Relaxed crystal structures

Y5Te4Se (I4/m), relaxed in r2SCAN+rVV10:
{"group": "I4/m", "cell": {"a": 9.6, "c": 6.057}, "sites": [["Y", "2a", 0, 0, 0], ["Y", "8h", 0.2277, 0.4028, 0], ["Se", "2b", 0, 0, 0.5], ["Te", "8h", 0.0908, 0.694, 0]]}

Cu2Al2Te3Se (C2), relaxed in r2SCAN+rVV10:
{"group": "C2", "cell": {"a": 13.076, "b": 5.901, "c": 5.909, "beta": 116.39}, "sites": [["Cu", "4c", 0.1195, 0, 0.8569], ["Al", "4c", 0.1204, 0.474, 0.3827], ["Te", "2a", 0, 0.7421, 0], ["Te", "4c", 0.2498, 0.7359, 0.7594], ["Se", "2b", 0, 0.236, 0.5]]}

Zn4Te3Se (I-42m), relaxed in r2SCAN+rVV10:
{"group": "I-42m", "cell": {"a": 5.973, "c": 11.931}, "sites": [["Zn", "8i", 0.2378, 0.2378, 0.1204], ["Se", "2a", 0, 0, 0], ["Te", "2b", 0, 0, 0.5], ["Te", "4d", 0, 0.5, 0.25]]}
